Relaxed structures from a DFT study of the coincidence interface of B20 CoSi(001) with Ru(0001)

They can include metastable forms and reference structures, such as a clean host or a free molecule. Learned potentials proposed many of the starting structures, and made any amorphous part.

A slab (Co60Ru60Si60, net moment 3.8 μB), relaxed in r2SCAN with the first 35 atoms held:
180
Lattice="8.7644 4.3822 0 -4.3822 8.7644 0 0 0 33.274" pbc="T T F"
Ru 6.152 5.039 12.928
Ru -1.704 7.624 12.941
Ru 2.967 8.652 12.933
Ru 4.85 10.353 12.931
Ru 2.334 11.246 12.948
Ru 2.068 1.656 13.029
Ru 1.381 4.234 12.953
Ru 0.808 6.862 13.027
Ru 5.459 7.745 12.996
Ru 4.05 3.344 13.062
Ru -1.215 5.095 13.063
Ru 0.221 9.456 13.135
Ru -0.606 2.473 13.186
Ru 3.491 5.972 13.256
Ru 4.301 12.973 13.26
Si 1.518 5.778 15.004
Si -2.846 5.906 14.977
Si 5.727 5.969 15.015
Co 2.265 7.986 15.039
Si 1.44 10.272 14.994
Co 2.367 3.61 15.071
Co 6.685 3.731 15.059
Co 6.71 8.083 15.098
Co -2.191 8.228 15.074
Si 1.256 1.531 15.155
Si 0.102 3.701 15.493
Si 4.454 8.05 15.523
Si 0.047 8.065 15.458
Si 4.497 3.641 15.712
Co -0.761 5.935 15.805
Co 3.595 10.253 15.763
Si 4.424 12.406 15.755
Co 3.602 5.895 15.941
Co 7.911 5.92 15.896
Co -0.76 10.262 15.855
Ru 1.824 9.731 6.745
Ru 3.857 11.487 6.738
Ru 3.556 1.846 6.755
Ru 0.937 2.719 6.778
Ru -1.689 3.587 6.754
Ru 5.608 3.605 6.768
Ru 2.984 4.471 6.766
Ru 0.353 5.343 6.765
Ru 7.658 5.349 6.759
Ru -2.262 6.227 6.756
Ru 5.024 6.219 6.763
Ru 2.398 7.098 6.755
Ru -0.225 7.971 6.753
Ru 4.44 8.848 6.754
Ru -2.859 8.865 6.763
Ru 2.019 1.565 8.825
Ru -0.617 2.449 8.809
Ru 4.047 3.332 8.798
Ru 1.439 4.202 8.824
Ru -1.199 5.061 8.802
Ru 6.118 5.083 8.813
Ru 3.47 5.953 8.817
Ru 0.856 6.83 8.801
Ru -1.782 7.706 8.794
Ru 5.534 7.698 8.794
Ru 2.883 8.573 8.789
Ru 0.263 9.473 8.781
Ru 4.934 10.354 8.777
Ru 2.314 11.21 8.793
Ru 4.365 12.981 8.8
Ru 3.596 1.858 10.927
Ru 5.597 3.589 10.888
Ru 0.327 5.377 10.913
Ru -2.268 6.213 10.896
Ru 5.006 6.239 10.931
Ru -0.218 8.004 10.883
Ru 4.455 8.856 10.856
Ru 1.801 9.725 10.903
Ru 3.86 11.541 10.889
Ru 0.914 2.719 10.956
Ru -1.685 3.589 10.959
Ru 3.01 4.5 10.971
Ru 7.721 5.37 10.956
Ru 2.412 7.1 10.961
Ru -2.851 8.844 10.962
Co 1.347 4.912 17.13
Co 1.349 9.298 17.112
Co 5.711 9.342 17.116
Si 2.248 2.777 17.216
Co 5.728 4.955 17.162
Si -2.145 7.192 17.167
Si 2.218 7.156 17.204
Si 6.599 7.201 17.208
Co -3.052 9.342 17.208
Si 2.244 11.55 17.178
Si -0.787 4.981 17.95
Si 3.604 4.976 18.024
Si 7.958 4.99 18.009
Si -0.777 9.349 17.979
Si 3.59 9.357 17.958
Co 4.467 11.488 18.043
Co 0.101 2.74 18.082
Co 4.496 2.718 18.055
Co 0.093 7.105 18.063
Co 4.486 7.124 18.087
Co 2.276 3.664 19.338
Co 6.655 3.655 19.327
Co -2.097 8.038 19.329
Co 2.269 8.049 19.321
Co 6.655 8.064 19.324
Si 1.405 1.422 19.405
Si 1.401 5.797 19.387
Si 5.786 5.804 19.4
Si 1.406 10.176 19.382
Si 5.785 10.19 19.372
Si 0.029 3.618 20.206
Si 4.421 3.608 20.201
Co -0.844 5.853 20.245
Si 0.035 7.994 20.202
Si 4.41 8.004 20.203
Co 3.545 10.236 20.247
Si 4.42 12.373 20.193
Co 3.542 5.854 20.26
Co 7.92 5.852 20.259
Co -0.834 10.237 20.258
Co 1.352 4.937 21.534
Co 5.729 4.921 21.539
Co -3.033 9.307 21.533
Co 1.353 9.318 21.535
Co 5.734 9.313 21.53
Si 2.22 2.792 21.581
Si -2.154 7.173 21.578
Si 2.222 7.178 21.58
Si 6.608 7.175 21.579
Si 2.229 11.554 21.578
Co 0.078 2.749 22.449
Si -0.785 4.987 22.39
Si 3.594 4.992 22.396
Si 7.979 4.985 22.394
Co 4.471 7.137 22.448
Si -0.787 9.363 22.387
Si 3.595 9.37 22.39
Co 4.471 11.514 22.449
Co 4.468 2.745 22.47
Co 0.082 7.13 22.451
Co 2.297 3.67 23.721
Co 6.666 3.677 23.723
Co -2.1 8.063 23.725
Co 2.287 8.055 23.728
Co 6.664 8.06 23.721
Si 1.388 1.435 23.792
Si 1.395 5.813 23.795
Si 5.774 5.812 23.795
Si 1.401 10.191 23.796
Si 5.775 10.197 23.795
Si 0.027 3.611 24.609
Si 4.41 3.614 24.62
Co -0.86 5.838 24.619
Co 3.532 5.844 24.62
Co 7.907 5.846 24.622
Si 0.029 7.987 24.61
Si 4.407 7.995 24.609
Co -0.864 10.23 24.613
Co 3.532 10.229 24.617
Si 4.407 12.38 24.609
Co 1.385 4.904 25.889
Co 5.768 4.913 25.895
Co -2.996 9.29 25.892
Co 1.383 9.291 25.893
Co 5.761 9.288 25.893
Si 2.259 2.76 26.174
Si -2.124 7.139 26.173
Si 2.256 7.143 26.157
Si 6.642 7.143 26.184
Si 2.258 11.524 26.169
Co 0.067 2.706 26.739
Co 4.448 2.697 26.742
Co 0.064 7.082 26.735
Co 4.443 7.083 26.738
Co 4.447 11.472 26.733
Si -0.756 4.915 26.788
Si 3.618 4.901 26.772
Si 8.003 4.92 26.783
Si -0.756 9.292 26.784
Si 3.617 9.302 26.779

A slab (Co60Ru60Si60), relaxed in r2SCAN with the first 35 atoms held:
180
Lattice="8.7644 4.3822 0 -4.3822 8.7644 0 0 0 33.816" pbc="T T F"
Ru 1.381 4.234 15.631
Ru 6.152 5.039 15.606
Ru -1.704 7.624 15.619
Ru 2.967 8.652 15.611
Ru 4.85 10.353 15.609
Ru 2.334 11.246 15.626
Ru 2.068 1.656 15.708
Ru 4.05 3.344 15.741
Ru -1.215 5.095 15.742
Ru 0.808 6.862 15.706
Ru 5.459 7.745 15.675
Ru 0.221 9.456 15.814
Ru -0.606 2.473 15.864
Ru 3.491 5.972 15.935
Ru 4.301 12.973 15.939
Co 2.367 3.61 17.749
Co 6.685 3.731 17.737
Si 1.518 5.778 17.682
Si -2.846 5.906 17.655
Si 5.727 5.969 17.694
Co 2.265 7.986 17.717
Si 1.44 10.272 17.673
Si 1.256 1.531 17.833
Co 6.71 8.083 17.776
Co -2.191 8.228 17.752
Si 0.047 8.065 18.136
Si 0.102 3.701 18.172
Si 4.454 8.05 18.201
Si 4.497 3.641 18.391
Co 3.595 10.253 18.441
Si 4.424 12.406 18.433
Co -0.761 5.935 18.484
Co -0.76 10.262 18.533
Co 3.602 5.895 18.619
Co 7.911 5.92 18.575
Si -0.095 5.755 6.553
Co 2.089 9.814 6.675
Si 7.101 7.198 6.76
Si 2.938 7.745 7.029
Co 0.246 3.656 7.214
Co -2.092 5.157 7.198
Si 4.157 5.401 7.234
Co -3.662 7.525 7.241
Si 4.344 9.796 7.226
Si -0.143 0.899 7.295
Co 2.043 1.229 7.278
Co 4.729 3.076 7.318
Si 2.483 3.394 7.259
Co 6.324 5.186 7.343
Co 1.992 5.584 7.261
Si -1.513 7.638 7.341
Co 0.754 7.631 7.303
Si -0.073 9.645 7.269
Si 2.72 11.849 7.305
Co 5.087 7.529 7.416
Ru -1.663 3.588 9.237
Ru 0.364 5.333 9.253
Ru 1.825 9.708 9.25
Ru 3.526 1.867 9.358
Ru 0.936 2.682 9.372
Ru 5.661 3.636 9.445
Ru 3.029 4.512 9.352
Ru -2.343 6.254 9.375
Ru 2.335 7.064 9.381
Ru -2.893 8.828 9.413
Ru 4.414 8.807 9.441
Ru 3.915 11.477 9.418
Ru 7.642 5.356 9.5
Ru 5.097 6.19 9.465
Ru -0.234 7.984 9.469
Ru 2.025 1.571 11.539
Ru -0.606 2.478 11.486
Ru 4.064 3.33 11.5
Ru 1.429 4.211 11.458
Ru -1.204 5.06 11.456
Ru 3.476 5.958 11.514
Ru 0.839 6.814 11.502
Ru -1.805 7.709 11.506
Ru 5.565 7.689 11.524
Ru 2.858 8.58 11.464
Ru 0.256 9.497 11.457
Ru 4.934 10.332 11.504
Ru 2.303 11.187 11.471
Ru 4.365 12.973 11.523
Ru 6.129 5.076 11.611
Ru 4.448 8.85 13.547
Ru 3.598 1.857 13.61
Ru 0.92 2.73 13.627
Ru -1.671 3.595 13.639
Ru 5.598 3.569 13.585
Ru 2.998 4.498 13.643
Ru 0.323 5.37 13.574
Ru -2.259 6.205 13.58
Ru 4.995 6.244 13.631
Ru 2.408 7.104 13.631
Ru -0.215 8.008 13.566
Ru -2.852 8.843 13.644
Ru 1.798 9.717 13.582
Ru 3.85 11.533 13.571
Ru 7.738 5.38 13.661
Co 1.363 4.905 19.804
Co 5.741 4.953 19.838
Si -2.133 7.191 19.848
Co 1.367 9.3 19.78
Co 5.735 9.345 19.786
Si 2.256 2.775 19.898
Si 2.226 7.157 19.88
Si 6.609 7.204 19.89
Co -3.039 9.338 19.884
Si 2.253 11.549 19.856
Si -0.775 4.983 20.623
Si -0.762 9.345 20.647
Si 3.607 9.356 20.623
Co 4.504 2.724 20.731
Si 3.616 4.977 20.697
Si 7.968 4.994 20.681
Co 0.103 7.113 20.73
Co 4.477 11.497 20.722
Co 0.108 2.746 20.759
Co 4.494 7.131 20.757
Co 2.29 3.665 22.017
Co 6.67 3.659 22.003
Co -2.091 8.044 22.007
Co 2.285 8.051 21.997
Co 6.67 8.066 22.008
Si 5.799 10.193 22.045
Si 1.414 1.427 22.081
Si 1.409 5.8 22.056
Si 5.795 5.81 22.073
Si 1.418 10.177 22.051
Si 0.038 3.622 22.872
Si 4.431 3.609 22.871
Co -0.831 5.852 22.916
Co 3.55 5.852 22.925
Co 7.93 5.855 22.929
Si 0.045 7.995 22.862
Si 4.42 8.007 22.869
Co -0.823 10.231 22.919
Co 3.553 10.236 22.909
Si 4.428 12.378 22.863
Co 1.353 4.937 24.203
Co 5.735 4.934 24.204
Co -3.03 9.315 24.204
Co 1.355 9.316 24.198
Co 5.735 9.321 24.197
Si 2.239 2.787 24.265
Si -2.146 7.169 24.259
Si 2.234 7.171 24.26
Si 6.617 7.175 24.264
Si 2.238 11.55 24.261
Co 0.101 2.766 25.084
Co 4.484 2.763 25.083
Si -0.781 4.995 25.072
Si 3.602 4.993 25.075
Si 7.984 4.993 25.075
Co 0.1 7.147 25.081
Co 4.481 7.149 25.081
Si -0.778 9.374 25.071
Si 3.601 9.377 25.069
Co 4.482 11.529 25.08
Co 2.238 3.676 26.37
Co 6.62 3.675 26.368
Co -2.143 8.058 26.366
Co 2.239 8.059 26.366
Co 6.62 8.06 26.368
Si 1.397 1.446 26.592
Si 1.397 5.83 26.592
Si 5.779 5.829 26.591
Si 1.397 10.21 26.591
Si 5.779 10.212 26.59
Si 0.009 3.709 27.207
Si 4.392 3.707 27.207
Co -0.798 5.891 27.16
Co 3.585 5.891 27.161
Co 7.967 5.89 27.162
Si 0.01 8.089 27.205
Si 4.391 8.091 27.204
Co -0.797 10.272 27.16
Co 3.585 10.273 27.158
Si 4.393 12.471 27.205

A slab (Co60Ru60Si60, net moment 0.1 μB), relaxed in r2SCAN with the first 35 atoms held:
180
Lattice="8.7644 4.3822 0 -4.3822 8.7644 0 0 0 33.816" pbc="T T F"
Ru 1.381 4.234 15.631
Ru 6.152 5.039 15.606
Ru -1.704 7.624 15.619
Ru 2.967 8.652 15.611
Ru 4.85 10.353 15.609
Ru 2.334 11.246 15.626
Ru 2.068 1.656 15.708
Ru 4.05 3.344 15.741
Ru -1.215 5.095 15.742
Ru 0.808 6.862 15.706
Ru 5.459 7.745 15.675
Ru 0.221 9.456 15.814
Ru -0.606 2.473 15.864
Ru 3.491 5.972 15.935
Ru 4.301 12.973 15.939
Co 2.367 3.61 17.749
Co 6.685 3.731 17.737
Si 1.518 5.778 17.682
Si -2.846 5.906 17.655
Si 5.727 5.969 17.694
Co 2.265 7.986 17.717
Si 1.44 10.272 17.673
Si 1.256 1.531 17.833
Co 6.71 8.083 17.776
Co -2.191 8.228 17.752
Si 0.047 8.065 18.136
Si 0.102 3.701 18.172
Si 4.454 8.05 18.201
Si 4.497 3.641 18.391
Co 3.595 10.253 18.441
Si 4.424 12.406 18.433
Co -0.761 5.935 18.484
Co -0.76 10.262 18.533
Co 3.602 5.895 18.619
Co 7.911 5.92 18.575
Si -0.062 5.787 6.474
Co 2.102 9.787 6.568
Si 7.087 7.164 6.72
Si 2.955 7.723 7.01
Co -2.069 5.149 7.135
Co 4.702 3.076 7.228
Co 0.212 3.679 7.189
Co -3.645 7.541 7.202
Si -0.131 0.922 7.316
Co 2.085 1.219 7.273
Si 2.438 3.396 7.309
Co 6.316 5.168 7.335
Si 4.153 5.441 7.28
Co 1.985 5.571 7.252
Co 0.787 7.621 7.313
Si -0.03 9.615 7.3
Si 4.317 9.791 7.262
Si 2.707 11.828 7.298
Co 5.097 7.547 7.416
Si -1.484 7.623 7.352
Ru -1.664 3.591 9.231
Ru 0.368 5.337 9.272
Ru 1.824 9.709 9.267
Ru 3.528 1.864 9.355
Ru 0.937 2.682 9.359
Ru 5.658 3.637 9.435
Ru 3.02 4.517 9.369
Ru -2.339 6.254 9.377
Ru 2.34 7.067 9.391
Ru -2.883 8.83 9.414
Ru 3.912 11.472 9.395
Ru 7.638 5.353 9.498
Ru 5.105 6.189 9.471
Ru -0.228 7.979 9.476
Ru 4.422 8.802 9.455
Ru 2.028 1.565 11.538
Ru -0.611 2.477 11.483
Ru 4.059 3.331 11.497
Ru 1.428 4.209 11.462
Ru -1.204 5.058 11.451
Ru 3.483 5.961 11.525
Ru 0.843 6.81 11.509
Ru -1.805 7.704 11.507
Ru 5.569 7.687 11.535
Ru 2.86 8.58 11.469
Ru 0.257 9.501 11.462
Ru 4.935 10.335 11.503
Ru 2.306 11.19 11.466
Ru 4.366 12.976 11.521
Ru 6.126 5.07 11.615
Ru 4.448 8.852 13.547
Ru 3.595 1.86 13.609
Ru 0.918 2.729 13.623
Ru -1.668 3.597 13.643
Ru 5.595 3.565 13.586
Ru 2.998 4.498 13.645
Ru 0.322 5.37 13.576
Ru -2.259 6.202 13.579
Ru 4.997 6.243 13.633
Ru 2.405 7.103 13.634
Ru -0.214 8.008 13.567
Ru -2.852 8.841 13.644
Ru 1.799 9.721 13.579
Ru 3.852 11.534 13.57
Ru 7.736 5.379 13.662
Co 1.347 4.912 19.808
Co 5.718 4.946 19.849
Si -2.146 7.189 19.841
Co 1.35 9.299 19.79
Co 5.713 9.346 19.784
Si 2.243 11.544 19.849
Si 2.247 2.778 19.896
Si 2.219 7.158 19.883
Si 6.597 7.202 19.889
Co -3.047 9.341 19.89
Si -0.793 4.977 20.624
Si 3.588 9.353 20.633
Co 4.511 2.718 20.747
Si 3.597 4.978 20.706
Si 7.963 4.994 20.681
Co 0.09 7.096 20.748
Si -0.774 9.349 20.652
Co 4.469 11.489 20.714
Co 0.098 2.737 20.768
Co 4.482 7.125 20.761
Co 2.282 3.658 22.025
Co 6.664 3.673 21.999
Co -2.089 8.039 22.004
Co 2.273 8.044 22.008
Co 6.667 8.066 22.015
Si 5.781 10.186 22.043
Si 1.41 1.421 22.089
Si 1.408 5.791 22.068
Si 5.777 5.813 22.082
Si 1.417 10.168 22.064
Si 0.03 3.613 22.885
Si 4.419 3.61 22.882
Co 3.539 5.845 22.949
Co 7.908 5.841 22.946
Co -0.855 5.857 22.923
Si 0.038 7.991 22.881
Si 4.407 7.999 22.879
Co 3.548 10.233 22.925
Si 4.424 12.365 22.874
Co -0.83 10.232 22.95
Co 1.339 4.922 24.217
Co 5.741 4.908 24.208
Co -3.037 9.296 24.212
Co 1.34 9.307 24.21
Co 5.74 9.301 24.197
Si 2.233 2.781 24.289
Si -2.142 7.168 24.287
Si 2.234 7.166 24.285
Si 6.623 7.168 24.291
Si 2.247 11.536 24.287
Co 0.099 2.752 25.107
Co 4.497 2.753 25.104
Si -0.776 4.987 25.101
Si 3.608 4.99 25.102
Si 7.994 4.976 25.105
Co 0.098 7.136 25.106
Co 4.494 7.144 25.107
Si -0.777 9.367 25.104
Si 3.606 9.367 25.094
Co 4.49 11.51 25.11
Co 2.249 3.69 26.382
Co 6.629 3.689 26.383
Co -2.135 8.069 26.383
Co 2.248 8.075 26.378
Co 6.635 8.077 26.385
Si 1.375 5.838 26.649
Si 1.374 1.455 26.655
Si 5.756 5.842 26.67
Si 1.373 10.218 26.662
Si 5.753 10.222 26.679
Co -0.812 5.899 27.226
Co 3.568 5.898 27.223
Co 7.951 5.89 27.221
Co -0.816 10.283 27.228
Co 3.564 10.272 27.226
Si 0.015 3.678 27.27
Si 4.388 3.687 27.275
Si 0.015 8.079 27.26
Si 4.387 8.065 27.277
Si 4.395 12.439 27.275
